Relaxed point defects in LiB6C (Amm2)

Each is one defect in a periodic cell, named by the atoms that it adds and removes. Nearby atoms may have rearranged, and its site needn't be the most stable one. Unless it was free, the lattice is the bulk crystal's, which may come from another functional.

One interstitial H atom (B96C16HLi16, charge -1), loosely relaxed in r2SCAN+rVV10:
129
Lattice="0 8.9713 -5.6331 0 -8.9713 -5.6331 -9.3818 0 -5.6331" pbc="T T T"
B -8.512 -0.023 -15.45
C -7.769 -0.044 -14.114
C -6.298 0.232 -14.128
Li -7.078 -1.769 -13.198
Li -7.294 1.82 -13.109
B -8.526 -0.03 -12.771
B -8.523 -4.492 -12.66
B -5.536 0.012 -12.739
B -3.832 0 -12.744
B -8.525 4.479 -12.659
B -4.698 -1.521 -12.217
B -4.677 1.523 -12.186
C -7.728 -4.498 -11.3
C -6.352 -4.498 -11.3
B -7.953 -0.896 -11.293
B -6.134 -0.884 -11.306
B -3.255 -0.888 -11.295
B -1.44 -0.894 -11.292
B -7.958 0.866 -11.289
B -6.126 0.882 -11.294
B -3.247 0.873 -11.284
B -1.436 0.873 -11.289
C -7.728 4.477 -11.299
C -6.352 4.484 -11.301
B -4.694 -1.525 -10.388
B -4.686 1.51 -10.369
Li -7.061 -6.341 -10.294
Li -7.028 -2.646 -10.302
Li -2.347 -2.642 -10.289
Li -7.044 2.63 -10.294
Li -2.34 2.635 -10.298
Li -7.074 6.345 -10.273
B -8.531 -4.493 -9.928
B -5.556 -4.502 -9.924
B -3.837 -4.492 -9.928
B -8.529 4.478 -9.926
B -5.555 4.483 -9.926
B -3.838 4.482 -9.928
B -8.518 -0.014 -9.847
B -5.552 -0.005 -9.85
B -3.827 -0.015 -9.845
B -0.855 -0.012 -9.845
B -4.681 -6.016 -9.401
B -4.696 -2.971 -9.395
B -0.006 -2.971 -9.395
B -4.693 2.959 -9.393
B -0.01 2.954 -9.397
B -4.698 6.003 -9.393
H -6.12 -7.638 -8.58
B -7.956 -5.368 -8.477
B -6.133 -5.388 -8.466
B -3.254 -5.37 -8.474
B -1.442 -5.373 -8.471
B -7.948 -3.611 -8.475
B -6.13 -3.617 -8.474
B -3.256 -3.608 -8.476
B -1.438 -3.613 -8.474
C -7.723 -0.011 -8.486
C -6.347 -0.006 -8.49
C -3.034 -0.025 -8.488
C -1.657 -0.015 -8.488
B -7.951 3.598 -8.473
B -6.132 3.599 -8.473
B -3.258 3.6 -8.476
B -1.443 3.599 -8.472
B -7.948 5.362 -8.47
B -6.134 5.363 -8.468
B -3.258 5.361 -8.473
B -1.441 5.36 -8.472
B -4.677 -6.01 -7.551
B -4.694 -2.975 -7.565
B -0.005 -2.976 -7.558
B -4.689 2.961 -7.568
B -0.013 2.962 -7.558
B -4.695 6.001 -7.561
Li -2.355 -7.149 -7.484
Li -7.029 -1.847 -7.476
Li -2.333 -1.847 -7.477
Li -7.043 1.829 -7.476
Li -2.335 1.82 -7.49
Li -2.355 7.136 -7.486
B -8.525 -0.011 -7.111
B -5.551 -0.007 -7.116
B -3.833 -0.017 -7.118
B -0.861 -0.018 -7.112
B -5.554 -4.498 -7.028
B -3.83 -4.489 -7.028
B -0.864 -4.491 -7.027
B -5.554 4.479 -7.026
B -3.832 4.481 -7.027
B -0.865 4.483 -7.026
B -0.013 -7.461 -6.584
B -4.694 -1.532 -6.579
B -0.012 -1.54 -6.563
B -4.683 1.51 -6.593
B -0.02 1.51 -6.561
B -0.01 7.443 -6.584
C -3.038 -4.49 -5.668
C -1.661 -4.485 -5.668
B -7.952 -0.888 -5.663
B -6.132 -0.89 -5.656
B -3.254 -0.893 -5.662
B -1.441 -0.898 -5.656
B -7.948 0.87 -5.653
B -6.118 0.874 -5.665
B -3.247 0.87 -5.67
B -1.439 0.871 -5.657
C -3.038 4.479 -5.666
C -1.661 4.485 -5.667
B -0.006 -7.461 -4.756
B -4.693 -1.528 -4.753
B -4.67 1.512 -4.777
B -0.008 7.441 -4.758
Li -2.347 -2.644 -4.655
B -0.01 -1.526 -4.739
B -0.016 1.503 -4.736
Li -2.347 2.63 -4.661
B -0.864 -4.491 -4.294
B -0.864 4.478 -4.293
B -5.534 -0.013 -4.228
B -3.823 -0.008 -4.216
B -0.864 -0.012 -4.206
B -0.005 -2.972 -3.759
B -0.007 2.953 -3.758
C -3.037 -0.007 -2.852
C -1.657 -0.007 -2.854
B -0.002 -2.974 -1.931
B -0.004 2.959 -1.929
B -0.864 -0.009 -1.484

One interstitial H atom (B96C16HLi16, atomic moments summing to 0.6 μB), loosely relaxed in r2SCAN+rVV10:
129
Lattice="0 8.9713 -5.6331 0 -8.9713 -5.6331 -9.3818 0 -5.6331" pbc="T T T"
B -8.531 -0.014 -15.475
C -7.781 -0.008 -14.116
C -6.314 0.215 -14.123
Li -7.026 -1.801 -13.16
Li -7.2 1.932 -12.987
B -8.523 -4.488 -12.664
B -8.538 -0.02 -12.745
B -5.542 0.01 -12.731
B -3.835 0.001 -12.742
B -8.524 4.477 -12.665
B -4.696 -1.522 -12.219
B -4.681 1.522 -12.189
C -7.728 -4.489 -11.305
C -6.353 -4.491 -11.305
B -7.949 -0.894 -11.294
B -6.131 -0.885 -11.301
B -3.257 -0.888 -11.295
B -1.442 -0.89 -11.294
B -7.954 0.863 -11.28
B -6.124 0.877 -11.285
B -3.251 0.874 -11.285
B -1.44 0.872 -11.289
C -7.727 4.468 -11.304
C -6.352 4.47 -11.306
B -4.692 -1.526 -10.386
B -4.687 1.51 -10.367
Li -7.06 -6.323 -10.313
Li -7.027 -2.642 -10.291
Li -2.347 -2.642 -10.286
Li -7.037 2.622 -10.267
Li -2.35 2.632 -10.289
Li -7.05 6.313 -10.303
B -8.53 -4.491 -9.932
B -5.554 -4.498 -9.93
B -3.836 -4.494 -9.931
B -8.529 4.475 -9.929
B -5.553 4.476 -9.93
B -3.837 4.478 -9.93
B -8.525 -0.014 -9.844
B -5.554 -0.008 -9.847
B -3.83 -0.013 -9.845
B -0.867 -0.012 -9.848
B -4.685 -6.017 -9.405
B -4.696 -2.973 -9.399
B -0.008 -2.974 -9.399
B -4.692 2.958 -9.392
B -0.007 2.956 -9.4
B -4.695 5.998 -9.399
H -6.162 -7.661 -8.602
B -7.953 -5.367 -8.485
B -6.132 -5.38 -8.477
B -3.254 -5.373 -8.478
B -1.44 -5.375 -8.475
B -7.948 -3.611 -8.478
B -6.131 -3.616 -8.477
B -3.257 -3.613 -8.479
B -1.441 -3.616 -8.477
C -7.727 -0.013 -8.485
C -6.352 -0.012 -8.488
C -3.035 -0.021 -8.488
C -1.662 -0.015 -8.488
B -7.948 3.601 -8.474
B -6.131 3.601 -8.473
B -3.257 3.601 -8.476
B -1.443 3.598 -8.475
B -7.95 5.364 -8.477
B -6.131 5.362 -8.477
B -3.257 5.36 -8.477
B -1.441 5.358 -8.475
B -4.683 -6.011 -7.558
B -4.694 -2.977 -7.568
B -0.007 -2.975 -7.564
B -4.69 2.963 -7.566
B -0.008 2.961 -7.565
B -4.694 6.001 -7.567
Li -2.35 -7.129 -7.466
Li -7.036 -1.858 -7.471
Li -2.344 -1.861 -7.47
Li -7.039 1.838 -7.473
Li -2.346 1.832 -7.481
Li -2.356 7.119 -7.473
B -8.528 -0.01 -7.111
B -5.552 -0.01 -7.116
B -3.835 -0.015 -7.117
B -0.869 -0.016 -7.109
B -5.554 -4.498 -7.033
B -3.83 -4.492 -7.032
B -0.864 -4.492 -7.031
B -5.554 4.483 -7.03
B -3.832 4.482 -7.03
B -0.864 4.479 -7.03
B -0.006 -7.459 -6.58
B -4.692 -1.534 -6.583
B -0.011 -1.537 -6.574
B -4.687 1.51 -6.593
B -0.015 1.51 -6.571
B -0.005 7.441 -6.582
C -3.037 -4.493 -5.671
C -1.662 -4.491 -5.672
B -7.948 -0.89 -5.658
B -6.131 -0.894 -5.658
B -3.256 -0.893 -5.662
B -1.443 -0.893 -5.656
B -7.945 0.87 -5.656
B -6.121 0.871 -5.665
B -3.251 0.87 -5.668
B -1.442 0.87 -5.659
C -3.036 4.479 -5.67
C -1.661 4.478 -5.671
B -0.007 -7.461 -4.751
B -4.69 -1.532 -4.753
B -4.675 1.51 -4.775
B -0.008 7.441 -4.753
Li -2.348 -2.644 -4.652
B -0.005 -1.529 -4.745
B -0.009 1.505 -4.74
Li -2.349 2.626 -4.656
B -0.865 -4.494 -4.297
B -0.863 4.474 -4.296
B -5.54 -0.021 -4.233
B -3.828 -0.008 -4.218
B -0.866 -0.012 -4.211
B -0.006 -2.973 -3.763
B -0.004 2.954 -3.761
C -3.036 -0.002 -2.853
C -1.661 -0.007 -2.853
B -0.003 -2.975 -1.932
B 0 2.961 -1.929
B -0.864 -0.009 -1.48
